Relaxed surfaces of Nb5Ni4P4 (I4/m)

Miller indices refer to the conventional cell with roughly a = 10.0 Å, c = 3.5 Å. A slab's termination, or an adsorbate's site, needn't be the most stable one. Unless it was free, the lattice is the bulk crystal's, which may come from another functional.

A (301) slab with Nb5Ni2P8 beyond the crystal's formula (Nb25Ni18P24), relaxed in r2SCAN:
67
Lattice="8.7772 0 0 3.1596 8.1887 0 0 0 28.4348" pbc="T T F"
P 8.26 2.578 7.622
P 3.113 1.44 7.714
Ni 7.964 0.837 8.935
P 7.377 5.855 8.923
P 2.525 4.816 9.015
Nb 1.358 2.479 9.097
Nb 4.23 2.885 9.36
Nb 4.904 5.683 9.377
Nb 7.077 3.363 9.602
Nb 3.551 -0.001 9.686
P 5.978 0.987 9.785
P 4.165 8.153 9.82
Ni 9.276 5.097 9.921
Ni 11.3 6.744 10.183
Ni 7.055 5.773 11.114
Ni 9 7.486 11.192
P 9.098 3.381 11.332
P 5.37 4.309 11.336
Nb 8.006 1.02 11.598
Nb 2.782 4.276 11.564
Nb 2.109 1.445 11.763
Nb 5.006 1.844 12.015
Nb 4.588 6.811 12.069
P 7.052 7.717 12.216
P 10.79 6.728 12.326
Ni 7.191 3.578 12.414
Ni 9.168 5.266 12.593
Ni 4.869 4.372 13.446
Ni 6.884 6.046 13.642
P 3.25 2.9 13.685
P 7.005 1.907 13.809
Nb 9.477 2.816 13.944
Nb 9.066 7.776 14.017
Nb 0 0 14.217
Nb 2.871 0.413 14.418
Nb 2.46 5.373 14.491
P 4.932 6.281 14.625
Ni 5.053 2.143 14.793
P 8.687 5.289 14.75
Ni 7.068 3.817 14.988
Ni 2.769 2.923 15.842
Ni 4.745 4.61 16.02
P 1.147 1.46 16.108
P 4.885 0.472 16.219
Nb 7.349 1.377 16.365
Nb 6.931 6.345 16.42
Nb 9.828 6.744 16.672
Nb 3.93 7.168 16.837
Nb 9.154 3.913 16.87
P 6.567 3.88 17.099
P 2.838 4.808 17.103
Ni 2.937 0.703 17.243
Ni 4.882 2.416 17.321
Ni 0.637 1.445 18.252
Ni 2.661 3.092 18.513
P 7.772 0.035 18.615
P 5.959 7.202 18.649
Nb 5.226 0.001 18.749
Nb 4.86 4.825 18.833
Nb 7.032 2.505 19.058
Nb 7.706 5.304 19.075
Nb 10.578 5.709 19.338
P 9.412 3.373 19.419
P 4.56 2.334 19.511
Ni 3.973 7.352 19.5
P 8.823 6.749 20.721
P 3.677 5.611 20.813

A (301) slab with Nb4Ni4P8 beyond the crystal's formula (Nb19Ni16P20), relaxed in r2SCAN:
55
Lattice="8.7772 0 0 3.1596 8.1887 0 0 0 25.4636" pbc="T T F"
P 7.363 5.929 7.454
P 2.518 5.03 7.589
Nb 4.857 5.729 7.939
P 6.039 0.915 8.408
P 4.318 8.185 8.404
Nb 6.858 8.159 8.362
Ni 9.269 5.143 8.464
Ni 11.285 6.954 8.7
Ni 7.067 5.752 9.619
P 9.113 3.371 9.801
P 5.392 4.269 9.8
Ni 9.027 7.407 9.794
Nb 2.798 4.295 9.98
Nb 8.017 1.047 10.056
Nb 2.096 1.479 10.29
Nb 4.968 1.855 10.532
Nb 4.614 6.785 10.593
P 7.048 7.704 10.772
Ni 7.199 3.617 10.927
P 10.834 6.719 10.865
Ni 9.191 5.255 11.11
Ni 4.862 4.385 11.938
P 3.235 2.919 12.189
Ni 6.882 6.022 12.167
P 6.99 1.91 12.264
Nb 9.466 2.834 12.434
Nb 9.075 7.769 12.547
Nb 0 0 12.732
Nb 2.862 0.42 12.917
Nb 2.471 5.355 13.03
P 4.947 6.279 13.2
Ni 5.055 2.167 13.297
P 8.702 5.27 13.275
Ni 7.075 3.804 13.526
Ni 2.746 2.934 14.353
Ni 4.737 4.572 14.536
P 1.103 1.47 14.599
P 4.888 0.485 14.692
Nb 7.323 1.404 14.871
Nb 6.969 6.334 14.931
Nb 9.841 6.71 15.174
Nb 3.919 7.142 15.408
Nb 9.138 3.894 15.483
Ni 2.91 0.782 15.67
P 6.545 3.92 15.663
P 2.823 4.817 15.663
Ni 4.869 2.437 15.845
Ni 0.652 1.234 16.764
Ni 2.668 3.046 17
Nb 5.079 0.03 17.102
P 7.619 0.003 17.06
P 5.897 7.274 17.056
Nb 7.08 2.46 17.524
P 9.419 3.158 17.874
P 4.574 2.26 18.01

A (301) slab with Nb5Ni2P6 beyond the crystal's formula (Nb25Ni18P22), relaxed in r2SCAN:
65
Lattice="8.7772 0 0 3.1596 8.1887 0 0 0 28.4348" pbc="T T F"
P 8.295 2.582 7.642
Ni 7.947 0.824 8.93
P 7.355 5.854 8.931
P 2.512 4.772 8.969
Nb 1.31 2.494 9.256
Nb 4.886 5.651 9.383
Nb 4.166 2.866 9.466
Nb 7.061 3.331 9.599
P 5.914 0.976 9.665
Nb 3.541 0.002 9.794
P 4.189 8.169 9.767
Ni 9.268 5.129 9.93
Ni 11.323 6.746 10.156
Ni 7.048 5.768 11.114
Ni 9.027 7.508 11.173
P 5.363 4.304 11.343
P 9.075 3.412 11.354
Nb 8.001 1.019 11.594
Nb 2.77 4.278 11.554
Nb 2.098 1.434 11.78
Nb 5.016 1.832 11.999
Nb 4.588 6.803 12.063
P 7.068 7.701 12.225
P 10.794 6.737 12.315
Ni 7.18 3.571 12.414
Ni 9.167 5.286 12.598
Ni 4.864 4.372 13.443
Ni 6.882 6.039 13.648
P 3.249 2.903 13.68
P 7.01 1.903 13.813
Nb 9.475 2.812 13.941
Nb 9.062 7.773 14.029
Nb 0 0 14.217
Nb 2.875 0.415 14.406
Nb 2.461 5.377 14.494
P 4.927 6.285 14.621
Ni 5.054 2.15 14.787
P 8.687 5.286 14.755
Ni 7.073 3.817 14.992
Ni 2.77 2.902 15.837
Ni 4.756 4.617 16.021
P 1.143 1.452 16.12
P 4.869 0.488 16.21
Nb 7.349 1.386 16.371
Nb 6.921 6.356 16.436
Nb 9.839 6.754 16.654
Nb 3.936 7.17 16.841
Nb 9.166 3.911 16.881
P 6.574 3.884 17.092
P 2.862 4.777 17.081
Ni 2.909 0.681 17.262
Ni 4.889 2.42 17.321
Ni 0.614 1.443 18.278
Ni 2.668 3.06 18.504
Nb 8.396 8.187 18.64
P 7.748 0.019 18.667
Nb 4.876 4.858 18.836
P 6.023 7.213 18.77
Nb 7.77 5.323 18.969
Nb 7.051 2.538 19.052
Nb 10.627 5.695 19.179
P 4.581 2.335 19.504
P 9.425 3.417 19.466
Ni 3.989 7.365 19.505
P 3.642 5.607 20.793

A (301) slab with Nb7Ni2P10 beyond the crystal's formula (Nb42Ni30P38), relaxed in r2SCAN:
110
Lattice="8.7772 0 0 -2.4579 16.3775 0 0 0 26.3075" pbc="T T F"
P 5.922 0.924 7.617
Nb 3.563 0.001 7.692
P 1.083 0.086 7.699
P 0.607 9.334 7.778
Ni 1.358 14.016 8.868
P -0.329 12.599 9
Ni 3.351 15.644 9.039
P 0.404 3.364 9.108
P 5.272 4.425 9.075
Ni 0.23 7.577 9.065
P 3.589 11.515 9.096
Nb 7.983 1.002 9.189
Nb 2.393 9.217 9.39
Nb 2.799 4.225 9.5
Nb 5.967 12.415 9.516
Nb 2.115 1.47 9.574
Nb 5.238 9.606 9.595
Nb 4.952 1.922 9.737
Nb -0.652 10.079 9.723
P 6.981 7.722 9.817
Nb -1.033 14.972 9.797
P 2.078 6.724 9.928
Nb 4.596 6.758 9.941
Ni 7.163 3.618 10.025
P 5.209 14.896 9.954
P 1.427 15.914 10.046
Ni 1.581 11.829 10.05
Ni 0.441 5.302 10.302
Ni 3.564 13.451 10.283
Ni -0.656 12.537 11.21
Ni 4.942 4.341 11.259
Ni 6.919 6.062 11.315
P 6.985 1.933 11.448
Ni 1.271 14.214 11.4
P 3.262 2.895 11.498
P 1.364 10.134 11.481
P 6.437 11.061 11.477
Nb 0.665 2.828 11.679
Nb 0.284 7.755 11.736
Nb 3.855 11.008 11.694
Nb 3.464 15.955 11.752
Nb 8.758 0.009 11.894
Nb 3.155 8.18 11.934
Nb 6.065 8.591 12.136
Nb 2.86 0.405 12.175
Nb 2.473 5.377 12.229
Nb 5.634 13.548 12.211
P -0.704 14.471 12.345
P 4.956 6.274 12.371
Ni 5.08 2.127 12.546
P -0.096 5.289 12.46
Ni -0.536 10.323 12.531
P 3.099 13.478 12.468
Ni 7.064 3.815 12.715
Ni 1.469 12.003 12.713
Ni 2.743 2.93 13.595
Ni 5.926 11.117 13.592
P 1.114 1.455 13.84
Ni 4.749 4.61 13.777
P 4.309 9.643 13.847
Ni -0.867 12.806 13.761
P -0.743 8.659 13.936
P 4.917 0.461 13.962
Nb 7.356 1.385 14.097
Nb 1.74 9.556 14.079
Nb 1.353 14.527 14.133
Nb 6.925 6.342 14.171
Nb 1.057 6.753 14.374
Nb 4.232 14.923 14.413
Nb 0.358 3.925 14.613
Nb 3.929 7.177 14.572
Nb 3.547 12.104 14.628
Nb -1.709 15.355 14.556
P 6.553 3.871 14.831
P 2.849 4.798 14.827
P 0.951 12.037 14.81
Ni 2.942 0.718 14.907
P 6.005 12.999 14.859
Ni 6.071 8.871 14.992
Ni -0.729 10.591 15.049
Ni 4.869 2.396 15.098
Ni 0.649 1.482 16.025
Ni 3.771 9.631 16.005
Ni 2.632 3.104 16.257
Ni 5.827 11.314 16.282
P 0.328 15.396 16.262
P 7.781 0.036 16.353
Nb -0.384 8.174 16.367
P 2.135 8.208 16.38
P 6.009 7.211 16.491
Nb 2.788 16.338 16.51
Nb 4.864 4.854 16.585
Nb -0.739 13.01 16.57
Nb 7.752 5.326 16.712
Nb 2.098 13.462 16.734
Nb 7.023 2.517 16.791
Nb 1.413 10.708 16.807
Nb 1.82 5.716 16.918
Nb 5.007 13.93 17.119
P 0.624 3.417 17.212
Ni 3.982 7.355 17.243
P -1.059 10.507 17.233
P 3.809 11.569 17.199
P 4.542 2.333 17.308
Ni -1.596 15.666 17.269
Ni 2.855 0.916 17.44
P 3.606 5.599 18.529
P 3.13 14.847 18.608
Nb 0.65 14.932 18.615
P -1.709 14.009 18.691

A (301) slab with Nb2P4 beyond the crystal's formula (Nb22Ni16P20), relaxed in r2SCAN:
58
Lattice="8.7772 0 0 3.1596 8.1887 0 0 0 26.3075" pbc="T T F"
P 5.934 0.92 7.612
P 1.099 0.076 7.695
Nb 6.735 8.172 7.695
Ni 6.998 5.819 8.878
P 5.307 4.41 8.996
Ni 8.98 7.453 9.035
P 9.193 3.358 9.09
Nb 8 0.985 9.185
Nb 2.822 4.242 9.494
Nb 2.132 1.469 9.57
Nb 4.958 1.917 9.73
Nb 4.596 6.785 9.796
Ni 7.19 3.581 10.017
P 10.829 6.706 9.961
P 7.057 7.719 10.048
Ni 9.177 5.263 10.286
Ni 4.959 4.356 11.211
P 6.993 1.921 11.449
Ni 6.889 6.019 11.403
P 3.282 2.899 11.492
Nb 9.464 2.819 11.671
Nb 9.086 7.763 11.748
Nb 8.767 0.011 11.893
Nb 2.865 0.403 12.173
Nb 2.469 5.374 12.213
P 4.914 6.283 12.348
Ni 5.085 2.13 12.543
P 8.709 5.282 12.47
Ni 7.086 3.794 12.716
Ni 2.745 2.95 13.592
P 1.121 1.461 13.837
Ni 4.745 4.614 13.764
P 4.916 0.461 13.96
Nb 7.361 1.37 14.094
Nb 6.965 6.34 14.135
Nb 9.84 6.733 14.415
Nb 9.144 3.925 14.636
Nb 3.904 7.169 14.559
P 6.549 3.844 14.816
Ni 2.941 0.725 14.905
P 2.838 4.823 14.859
Ni 4.871 2.388 15.096
Ni 0.653 1.481 16.022
P 7.779 0.037 16.347
Ni 2.641 3.163 16.29
P 5.933 7.214 16.259
Nb 8.394 8.147 16.511
Nb 4.873 4.827 16.577
Nb 7.698 5.275 16.738
Nb 7.009 2.501 16.814
Nb 10.608 5.759 17.123
P 9.415 3.385 17.217
P 4.523 2.334 17.311
Ni 4.01 7.479 17.273
Ni 2.833 0.925 17.429
P 8.731 6.668 18.612
Nb 6.255 6.76 18.613
P 3.896 5.824 18.696

A (301) slab with Nb2Ni4P8 beyond the crystal's formula (Nb22Ni20P24), relaxed in r2SCAN:
66
Lattice="8.7772 0 0 3.1596 8.1887 0 0 0 27.8721" pbc="T T F"
P 2.727 4.892 7.7
P 8.093 6.406 7.716
P 1.067 0.07 8.43
Nb 3.593 0.078 8.402
P 5.958 1.054 8.419
Ni 9.505 5.109 8.606
Ni 11.375 6.809 8.709
Ni 7.049 5.749 9.542
Ni 8.999 7.436 9.691
P 5.376 4.36 9.84
P 9.132 3.357 9.855
Nb 7.994 1.03 10.024
Nb 2.845 4.268 10.039
Nb 2.075 1.477 10.354
Nb 4.63 6.773 10.547
Nb 4.948 1.885 10.563
P 10.812 6.714 10.837
P 7.048 7.718 10.773
Ni 7.195 3.607 10.888
Ni 9.187 5.265 11.151
Ni 4.891 4.364 12.009
Ni 6.871 6.019 12.13
P 3.247 2.92 12.234
P 6.982 1.922 12.265
Nb 9.472 2.834 12.451
Nb 9.069 7.775 12.518
Nb 8.781 0.022 12.672
Nb 2.891 0.401 12.939
Nb 2.458 5.371 13.046
P 4.909 6.294 13.124
Ni 5.057 2.134 13.335
P 8.679 5.294 13.279
Ni 7.067 3.819 13.505
Ni 2.763 2.924 14.367
Ni 4.773 4.609 14.537
P 1.151 1.45 14.593
P 4.922 0.449 14.748
Nb 7.372 1.373 14.826
Nb 6.939 6.343 14.933
Nb 9.826 6.721 15.2
Nb 9.135 3.91 15.422
Nb 3.921 7.157 15.354
P 6.583 3.823 15.638
P 2.849 4.822 15.607
Ni 2.959 0.725 15.742
Ni 4.939 2.38 15.863
Ni 0.643 1.479 16.721
P 7.796 0.03 17.035
Ni 2.635 3.137 16.984
P 5.942 7.214 17.099
Nb 4.883 4.858 17.309
Nb 8.36 8.159 17.325
Nb 7.755 5.266 17.518
Nb 6.986 2.476 17.833
Nb 10.614 5.714 17.848
P 4.454 2.383 18.032
P 9.476 3.387 18.017
Ni 3.991 7.496 18.181
Ni 2.781 0.994 18.33
Ni 10.392 8.123 19.163
Ni 9.102 1.635 19.266
P 8.764 6.674 19.442
P 3.873 5.69 19.454
Nb 6.238 6.666 19.47
P 1.738 0.337 20.156
P 7.103 1.851 20.172

A (301) slab with Nb5P6 beyond the crystal's formula (Nb25Ni16P22), relaxed in r2SCAN:
63
Lattice="8.7772 0 0 3.1596 8.1887 0 0 0 28.1806" pbc="T T F"
P 10.718 6.699 7.578
P 3.143 2.898 8.782
P 7.068 1.9 8.883
Nb 9.442 2.761 9.246
Nb 9.094 7.742 9.156
Nb 11.875 8.125 9.232
Nb 2.495 5.264 9.54
Nb 2.844 0.48 9.655
Ni 5.039 2.158 9.736
P 8.709 5.25 9.716
P 4.957 6.378 9.658
Ni 7.093 3.802 10.075
Ni 2.833 2.899 10.986
Ni 4.815 4.644 11.015
P 1.147 1.417 11.214
P 4.889 0.505 11.25
Nb 6.962 6.341 11.387
Nb 7.347 1.4 11.467
Nb 9.856 6.746 11.633
Nb 9.142 3.919 11.949
Nb 3.936 7.145 11.919
P 2.854 4.824 12.08
P 6.569 3.858 12.194
Ni 2.977 0.694 12.313
Ni 4.956 2.39 12.463
Ni 0.658 1.493 13.329
Ni 2.656 3.155 13.499
P 7.822 0.012 13.575
P 5.956 7.181 13.663
Nb 8.421 8.108 13.826
Nb 4.847 4.876 13.894
Nb 7.724 5.299 14.09
Nb 10.601 5.722 14.287
Nb 7.026 2.489 14.355
P 9.491 3.417 14.518
P 4.466 2.397 14.606
Ni 4.015 7.442 14.682
Ni 2.853 0.916 14.852
Ni 7.333 0.019 15.717
Ni 9.312 1.715 15.868
P 8.879 6.74 15.986
P 3.817 5.774 16.1
Nb 6.306 6.679 16.232
Nb 2.735 3.453 16.262
Nb 5.592 3.851 16.548
Nb 4.941 1.009 16.713
Nb 8.486 4.256 16.794
P 7.4 1.904 16.93
P 2.364 0.991 16.967
Ni 10.633 5.953 17.166
Ni 3.837 7.698 17.195
Ni 8.355 6.796 18.106
Ni 7.249 0.25 18.445
Nb 9.444 1.929 18.526
P 1.714 4.219 18.523
P 6.739 5.347 18.464
Nb 4.176 5.333 18.64
Nb 3.573 2.473 18.949
Nb 6.005 7.836 18.934
Nb 6.353 2.855 19.025
P 5.22 0.508 19.298
P 3.528 7.699 19.399
P 4.73 3.898 20.602

A (301) slab with P2 beyond the crystal's formula (Nb25Ni20P22), relaxed in r2SCAN:
67
Lattice="8.7772 0 0 3.1596 8.1887 0 0 0 28.4348" pbc="T T F"
P 8.291 2.57 7.64
Ni 9.091 7.18 8.835
Ni 7.926 0.784 8.89
P 2.506 4.776 8.948
P 7.36 5.854 8.86
Nb 1.301 2.468 9.26
Nb 4.899 5.655 9.366
Nb 4.159 2.878 9.472
P 5.895 1.016 9.623
Nb 7.059 3.332 9.595
Nb 3.53 0.01 9.785
P 4.175 8.169 9.775
Ni 9.301 5.059 9.964
Ni 11.293 6.744 10.119
Ni 7.067 5.769 11.079
P 5.367 4.315 11.334
Ni 9.016 7.534 11.254
P 9.074 3.39 11.376
Nb 2.779 4.281 11.547
Nb 7.996 1.021 11.59
Nb 2.093 1.439 11.788
Nb 5.009 1.839 11.996
Nb 4.575 6.807 12.049
P 7.049 7.704 12.226
P 10.8 6.735 12.316
Ni 7.173 3.576 12.412
Ni 9.168 5.28 12.607
Ni 4.868 4.374 13.439
Ni 6.877 6.036 13.639
P 3.253 2.905 13.678
P 7.01 1.904 13.815
Nb 9.476 2.813 13.944
Nb 9.062 7.773 14.028
Nb 0 0 14.217
Nb 2.875 0.416 14.407
Nb 2.46 5.376 14.49
P 4.927 6.285 14.62
Ni 5.059 2.153 14.796
P 8.684 5.284 14.757
Ni 7.069 3.815 14.996
Ni 2.769 2.908 15.827
Ni 4.764 4.613 16.023
P 1.137 1.454 16.119
P 4.888 0.485 16.208
Nb 7.362 1.382 16.385
Nb 6.927 6.349 16.439
Nb 9.844 6.749 16.647
Nb 3.941 7.167 16.845
Nb 9.158 3.908 16.888
P 6.569 3.874 17.101
P 2.863 4.799 17.059
Ni 2.921 0.655 17.181
Ni 4.87 2.419 17.356
Ni 0.644 1.445 18.316
Ni 2.636 3.13 18.471
Nb 8.406 8.179 18.649
P 7.762 0.02 18.659
Nb 4.877 4.857 18.84
P 6.042 7.173 18.812
Nb 7.778 5.31 18.963
Nb 7.038 2.533 19.069
Nb 10.636 5.721 19.175
P 9.431 3.413 19.487
Ni 4.011 7.404 19.544
Ni 2.846 1.009 19.6
P 4.577 2.335 19.575
P 3.646 5.619 20.795

A (301) slab with Nb5P4 beyond the crystal's formula (Nb25Ni16P20), relaxed in r2SCAN:
61
Lattice="8.7772 0 0 3.1596 8.1887 0 0 0 25.4636" pbc="T T F"
P 7.359 5.806 7.445
P 2.508 4.761 7.463
Nb 1.374 2.46 7.877
Nb 4.881 5.636 7.894
Nb 4.139 2.841 7.982
P 5.977 1.073 8.242
Nb 7.036 3.359 8.31
P 4.162 8.185 8.275
Nb 6.706 8.185 8.311
Ni 9.26 5.066 8.389
Ni 11.328 6.708 8.678
Ni 7.049 5.799 9.64
Ni 9.048 7.537 9.651
P 9.081 3.408 9.901
P 5.37 4.318 9.874
Nb 8 1.034 10.028
Nb 2.786 4.279 10.083
Nb 2.102 1.44 10.295
Nb 4.997 1.841 10.557
Nb 4.573 6.813 10.571
P 7.073 7.711 10.745
P 10.791 6.747 10.819
Ni 7.184 3.584 10.968
Ni 9.173 5.287 11.105
Ni 4.862 4.389 11.965
Ni 6.872 6.039 12.147
P 3.252 2.906 12.209
P 7.015 1.879 12.312
Nb 9.478 2.806 12.468
Nb 9.062 7.765 12.533
Nb 0 0 12.732
Nb 2.875 0.424 12.93
Nb 2.459 5.382 12.996
P 4.922 6.309 13.151
Ni 5.065 2.15 13.317
P 8.684 5.283 13.255
Ni 7.075 3.8 13.499
Ni 2.764 2.902 14.358
Ni 4.753 4.604 14.496
P 1.146 1.442 14.645
P 4.864 0.478 14.718
Nb 7.364 1.376 14.892
Nb 6.94 6.348 14.906
Nb 9.835 6.749 15.169
Nb 9.151 3.91 15.38
Nb 3.937 7.155 15.436
P 6.566 3.871 15.59
P 2.856 4.781 15.562
Ni 2.889 0.652 15.813
Ni 4.887 2.39 15.824
Ni 0.609 1.48 16.785
Ni 2.677 3.123 17.075
Nb 5.231 0.003 17.152
P 7.775 0.004 17.189
Nb 4.9 4.83 17.154
P 5.96 7.116 17.222
Nb 7.798 5.348 17.482
Nb 7.056 2.553 17.57
Nb 10.563 5.729 17.587
P 4.578 2.382 18.018
P 9.429 3.428 18.001

A (301) slab with Ni2P4 beyond the crystal's formula (Nb20Ni18P20), relaxed in r2SCAN:
58
Lattice="8.7772 0 0 3.1596 8.1887 0 0 0 26.0264" pbc="T T F"
P 3.222 1.486 7.62
P 8.382 2.289 7.563
Ni 1.238 0.613 7.761
P 7.401 5.813 8.84
Ni 7.881 0.703 8.935
Ni 9.117 7.172 8.856
P 2.528 4.849 8.958
Nb 1.401 2.573 9.229
Nb 4.93 5.689 9.328
Nb 4.228 2.906 9.361
Nb 3.511 0.016 9.631
Nb 7.095 3.324 9.576
P 5.931 1.002 9.746
P 4.127 8.134 9.857
Ni 9.305 5.057 9.969
Ni 11.269 6.72 10.194
Ni 7.061 5.784 11.071
P 5.38 4.311 11.297
Ni 8.995 7.501 11.266
P 9.08 3.381 11.371
Nb 7.99 1.023 11.616
Nb 2.812 4.293 11.564
Nb 2.092 1.446 11.76
Nb 4.99 1.836 12.006
Nb 4.576 6.798 12.065
P 7.027 7.722 12.2
Ni 7.167 3.578 12.401
P 10.803 6.735 12.362
Ni 9.157 5.266 12.599
Ni 4.886 4.368 13.428
Ni 6.876 6.056 13.625
P 3.24 2.899 13.665
P 7.016 1.911 13.827
Nb 9.467 2.835 13.961
Nb 9.053 7.798 14.02
Nb 3.174 8.188 14.267
Nb 2.893 0.422 14.411
Nb 2.454 5.341 14.463
P 8.664 5.323 14.729
P 4.963 6.252 14.656
Ni 5.048 2.133 14.76
Ni 6.982 3.85 14.955
Ni 2.774 2.913 15.833
Ni 4.738 4.577 16.057
P 1.139 1.5 16.169
P 4.952 0.443 16.281
Nb 7.372 1.429 16.395
Nb 6.948 6.31 16.451
Nb 9.113 3.944 16.698
Nb 9.816 6.728 16.665
Nb 3.865 7.061 16.797
Ni 3.002 0.742 17.091
P 2.738 4.785 17.068
Ni 4.926 2.462 17.17
P 6.642 3.821 17.186
Ni 0.869 0.832 18.266
P 10.821 8.148 18.406
P 5.661 7.345 18.463

A (301) slab with Nb5Ni2P4 beyond the crystal's formula (Nb25Ni18P20), relaxed in r2SCAN:
63
Lattice="8.7772 0 0 3.1596 8.1887 0 0 0 25.6011" pbc="T T F"
P 9.17 3.316 7.52
P 5.245 4.325 7.508
Ni 9.012 7.647 7.643
Nb 8.006 1.038 7.93
Nb 2.774 4.191 7.945
Nb 2.028 1.413 8.054
P 6.941 7.759 8.183
Nb 4.924 1.877 8.339
P 10.863 6.702 8.29
Nb 4.588 6.738 8.37
Ni 7.146 3.623 8.461
Ni 9.213 5.27 8.735
Ni 4.936 4.346 9.699
Ni 6.931 6.081 9.713
P 3.258 2.863 9.923
P 6.965 1.968 9.978
Nb 9.445 2.835 10.134
Nb 9.041 7.768 10.186
Nb 11.92 8.167 10.354
Nb 2.909 0.382 10.592
Nb 2.471 5.358 10.63
P 4.969 6.26 10.806
P 8.684 5.296 10.884
Ni 5.067 2.142 11.034
Ni 7.061 3.847 11.179
Ni 2.754 2.925 12.016
Ni 4.783 4.599 12.227
P 1.141 1.449 12.261
P 4.902 0.46 12.416
Nb 7.37 1.371 12.539
Nb 6.965 6.33 12.605
Nb 9.83 6.744 12.801
Nb 3.919 7.158 12.996
Nb 9.131 3.927 13.062
P 2.822 4.839 13.185
P 6.583 3.85 13.34
Ni 2.941 0.699 13.374
Ni 4.97 2.374 13.585
Ni 0.663 1.452 14.422
Ni 2.657 3.156 14.567
P 7.818 0.003 14.717
P 5.915 7.227 14.796
Nb 4.815 4.917 15.009
Nb 8.412 8.129 14.971
Nb 7.74 5.32 15.247
Nb 10.619 5.72 15.415
Nb 7.056 2.464 15.467
P 9.536 3.331 15.623
P 4.466 2.435 15.678
Ni 2.788 0.953 15.902
Ni 3.952 7.406 15.888
Ni 7.288 0.028 16.866
Ni 9.355 1.675 17.14
Nb 6.296 6.75 17.231
Nb 2.8 3.422 17.263
P 8.798 6.786 17.311
P 3.943 5.729 17.418
Nb 5.696 3.886 17.547
Nb 4.95 1.107 17.656
Nb 8.495 4.26 17.671
Ni 10.648 5.841 17.958
P 2.479 0.974 18.093
P 7.331 1.983 18.081

A (301) slab with Nb10Ni2P10 beyond the crystal's formula (Nb25Ni14P22), relaxed in r2SCAN:
61
Lattice="8.7772 0 0 3.1596 8.1887 0 0 0 28.1806" pbc="T T F"
P 10.723 6.674 7.585
P 3.128 2.882 8.795
P 7.095 1.899 8.927
Nb 9.122 7.744 9.154
Nb 11.884 8.097 9.249
Nb 9.401 2.774 9.27
Nb 2.53 5.253 9.543
Nb 2.841 0.471 9.654
Ni 5.046 2.127 9.725
P 4.98 6.359 9.677
P 8.722 5.203 9.783
Ni 2.826 2.898 10.995
Ni 4.821 4.639 11.048
P 1.149 1.413 11.218
P 4.896 0.498 11.253
Nb 6.984 6.327 11.393
Nb 7.352 1.432 11.461
Nb 9.873 6.744 11.632
Nb 3.937 7.144 11.929
Nb 9.122 3.907 11.954
P 6.597 3.858 12.136
P 2.859 4.822 12.09
Ni 2.983 0.685 12.309
Ni 4.972 2.399 12.447
Ni 0.659 1.493 13.336
Ni 2.656 3.149 13.499
P 7.817 0.022 13.579
P 5.959 7.174 13.66
Nb 8.423 8.107 13.816
Nb 4.853 4.875 13.894
Nb 7.724 5.299 14.09
Nb 10.595 5.723 14.287
Nb 7.024 2.49 14.365
P 9.489 3.423 14.52
P 4.472 2.386 14.602
Ni 4.015 7.448 14.682
Ni 2.852 0.916 14.845
Ni 7.316 0.009 15.734
Ni 9.306 1.724 15.871
P 8.851 6.739 16.045
P 3.812 5.776 16.091
Nb 6.326 6.69 16.226
Nb 2.734 3.453 16.251
Nb 5.575 3.853 16.549
Nb 4.937 0.977 16.72
Nb 8.464 4.27 16.788
P 7.393 1.911 16.927
P 2.362 0.996 16.962
Ni 10.627 5.958 17.132
Ni 3.845 7.699 17.185
P 6.726 5.395 18.398
Ni 7.243 0.282 18.455
Nb 9.447 1.937 18.527
P 1.691 4.238 18.504
Nb 4.141 5.345 18.638
Nb 3.564 2.501 18.932
Nb 6.047 7.824 18.911
Nb 6.326 2.854 19.026
P 5.193 0.51 19.254
P 3.543 7.715 19.386
P 4.725 3.924 20.595
